Cu3Mg2CdP4 (P-42m)

This crystal was modelled from Cu3Zn3P4 (P-43m; itself a randomly generated crystal) by replacing Zn by Cd, then replacing 66.7% of the Cd by Mg in an ordered pattern.

Method
PBEsol: plane-wave DFT (VASP), gave the structure
SevenNet-0: machine-learned potential, relaxed for itself

Computing times, on virtual CPUs of a shared server
Method | k-points | One run
PBEsol (VASP) | 6×6×6 | 6.5 min on 1 CPU
SevenNet-0 | n/a | under 1 s on 1 CPU
One run is the wall time to compute the 10-atom cell from scratch, at fixed geometry with those k-points, plus any analysis of its bands, orbitals and charges, which differs between methods.

The density of states is a broadened average over interpolated bands, and can be 20% or more from the value at the Fermi level itself. The formation energy's elemental references include orthorhombic P. The k-mesh alone can make changes of about 3% in the density of states, so its trend here is hardly resolved.

Structure
The crystal is tetragonal (P-42m). Its primitive cell in JSON:
{"lattice_angstrom": [[5.5707, 0.0, 0.0], [0.0, 5.5707, 0.0], [0.0, 0.0, 5.7214]], "species": ["P", "P", "P", "P", "Cu", "Cu", "Cu", "Cd", "Mg", "Mg"], "fractional": [[0.2052, 0.2052, 0.2126], [0.7948, 0.7948, 0.2126], [0.7948, 0.2052, 0.7874], [0.2052, 0.7948, 0.7874], [0.5, 0.0, 0.0], [0.0, 0.5, 0.0], [0.0, 0.0, 0.5], [0.5, 0.5, 0.0], [0.5, 0.0, 0.5], [0.0, 0.5, 0.5]]}

Properties
Method | Formation energy (eV/atom) | Volume per atom (Å³) | Bulk modulus (GPa) | Density of states within 0.4 eV of E_F (states/eV per atom)
PBEsol | −0.094 | 17.76 | n/a | 0.45
SevenNet-0 | −0.163 | 18.13 | 81 | n/a

It has no band gap in PBEsol, and the states at the Fermi level are mainly P p and Cu d.

Stability
At 0 K, SevenNet-0 finds no imaginary vibration in a supercell of 80 atoms. Its PBEsol energy of mixing from Cu3Cd3P4 and Cu3Mg3P4 in the P-43m structure is +3 meV/atom.